Relaxed surfaces of BiGeTe3 (R-3)

Miller indices refer to the conventional cell with roughly a = 7.4 Å, c = 21.4 Å. A slab's termination, or an adsorbate's site, needn't be the most stable one. Unless it was free, the lattice is the bulk crystal's, which may come from another functional.

A (0001) slab with CO added as an adsorbate (Bi4CGe4OTe12), relaxed in r2SCAN+rVV10 with the first 10 atoms held:
22
Lattice="7.3617 0 0 -3.6808 6.3754 0 0 0 25.7063" pbc="T T F"
Te -1.227 2.129 5.971
Te 2.45 4.248 5.971
Te -1.224 6.373 5.971
Ge 0 0 6.787
Bi 3.681 2.125 7.97
Bi 0 4.25 7.972
Ge 0 0 9.195
Te 4.896 0.002 9.992
Te 1.235 2.135 9.992
Te 4.912 4.239 9.992
Te 2.444 0.008 13.208
Te 6.133 2.114 13.211
Te 2.467 4.255 13.212
Ge 0 4.252 14.007
Bi 7.36 0.001 15.236
Bi 3.683 2.123 15.224
Ge 0.002 4.257 16.416
Te 4.909 0.008 17.237
Te 1.235 2.13 17.227
Te 4.904 4.243 17.225
C -2.548 6.362 20.361
O -3.647 6.355 20.613
